Relaxed structures: R-3m KLaTe2(0001) on P63/mmc MoTe2(0001)

4 cells of KLaTe2(0001) on 7 of MoTe2(0001), with [2-1-10] along [5-4-10]; the film is strained by +0.0% and +0.0% in the plane and +0.0% along its normal. The learned potential PET-MAD placed the film on the substrate, for up to three pairs of terminations. DFT then relaxed up to 6 Å on each side of the interface, with the rest of the substrate held and the rest of the film rigid, and the same atoms of each slab alone.

The strained slab of R-3m KLaTe2(0001) alone (12 K, 12 La and 24 Te atoms), relaxed in r2SCAN+rVV10:
48
Lattice="-1.7729 9.2123 0 -7.0916 -6.1415 0 0 0 38.4" pbc="T T F"
K -0.496 -0.31 7.451
K -4.929 1.221 7.452
Te -5.816 -1.338 9.343
Te -2.254 1.781 9.32
Te -6.686 3.316 9.32
Te -3.157 6.34 9.342
La -6.688 -3.852 11.119
La -3.155 -0.82 11.113
La -7.587 0.715 11.113
La -4.028 3.826 11.118
Te -4.035 -3.358 12.893
Te -0.489 -0.288 12.893
Te -4.922 1.248 12.893
Te -1.376 4.319 12.893
K -5.808 -1.311 15.157
K -2.262 1.76 15.157
K -6.694 3.295 15.157
K -3.149 6.366 15.157
Te -6.694 -3.87 17.42
Te -3.149 -0.799 17.42
Te -7.581 0.736 17.42
Te -4.035 3.807 17.42
La -4.035 -3.358 19.2
La -0.489 -0.288 19.2
La -4.922 1.248 19.2
La -1.376 4.319 19.2
Te -5.808 -1.311 20.979
Te -2.262 1.76 20.979
Te -6.694 3.295 20.979
Te -3.149 6.366 20.979
K -6.694 -3.87 23.243
K -3.149 -0.799 23.243
K -7.581 0.736 23.243
K -4.035 3.807 23.243
Te -4.035 -3.358 25.506
Te -0.489 -0.288 25.506
Te -4.922 1.248 25.506
Te -1.376 4.319 25.506
La -5.814 -1.332 27.285
La -2.252 1.782 27.264
La -6.684 3.318 27.264
La -3.154 6.345 27.285
Te -6.684 -3.847 29.033
Te -4.025 3.83 29.033
Te -3.152 -0.809 29.066
Te -7.584 0.726 29.066
K -0.479 -0.259 30.953
K -4.911 1.276 30.953
